Relaxed structures: Fm-3m SrTe(100) on I4/mmm Ca4Sb2O(001)

1 cell of SrTe(100) on 1 of Ca4Sb2O(001), with [01-1] along [010]; the film is strained by −0.9% and −0.9% in the plane and +0.5% along its normal. The learned potential PET-MAD placed the film on the substrate, for up to three pairs of terminations. DFT then relaxed up to 6 Å on each side of the interface, with the rest of the substrate held and the rest of the film rigid, and the same atoms of each slab alone.

The interface (12 Ca, 3 O, 6 Sb, 6 Sr and 6 Te atoms), relaxed in r2SCAN+rVV10:
33
Lattice="4.679 0 0 0 4.679 0 0 0 56" pbc="T T F"
Ca 0 0 7.406
Sb 2.336 2.341 7.642
Ca 0.001 2.338 9.932
O 0 4.677 9.875
Ca 2.338 4.676 9.931
Sb 2.339 2.339 12.199
Ca 0 0 12.621
Ca 2.339 2.339 15.375
Sb 0 0 15.797
Ca 2.339 0 18.061
Ca 0 2.339 18.061
O 2.339 2.339 18.061
Sb 0 0 20.326
Ca 2.339 2.339 20.748
Ca 0 0 23.502
Sb 2.339 2.339 23.924
Ca 0 2.339 26.182
O 0.001 4.678 26.195
Ca 2.34 4.678 26.181
Sb 2.34 2.339 28.444
Ca 0.001 4.678 28.796
Sr 2.341 2.341 31.845
Te 0.001 0.001 31.91
Sr 0.001 0 35.23
Te 2.341 2.339 35.204
Sr 2.341 2.339 38.556
Te 0.001 4.678 38.556
Te 2.341 2.339 41.912
Sr 0.001 4.678 41.912
Te 0.005 0.004 45.226
Sr 2.346 2.343 45.27
Sr 0.007 0.002 48.491
Te 2.345 2.343 48.621

The strained slab of Fm-3m SrTe(100) alone (6 Sr and 6 Te atoms), relaxed in r2SCAN+rVV10:
12
Lattice="4.679 0 0 0 4.679 0 0 0 30.24" pbc="T T F"
Te 0.005 0.001 6.734
Sr 2.346 2.339 6.863
Te 2.341 2.34 10.128
Sr 0.003 4.678 10.084
Sr 2.341 2.337 13.441
Te 0.001 4.677 13.441
Te 2.341 2.337 16.798
Sr 0.001 4.677 16.798
Te 0.005 0.002 20.111
Sr 2.346 2.341 20.156
Sr 0.007 0.001 23.377
Te 2.345 2.341 23.506
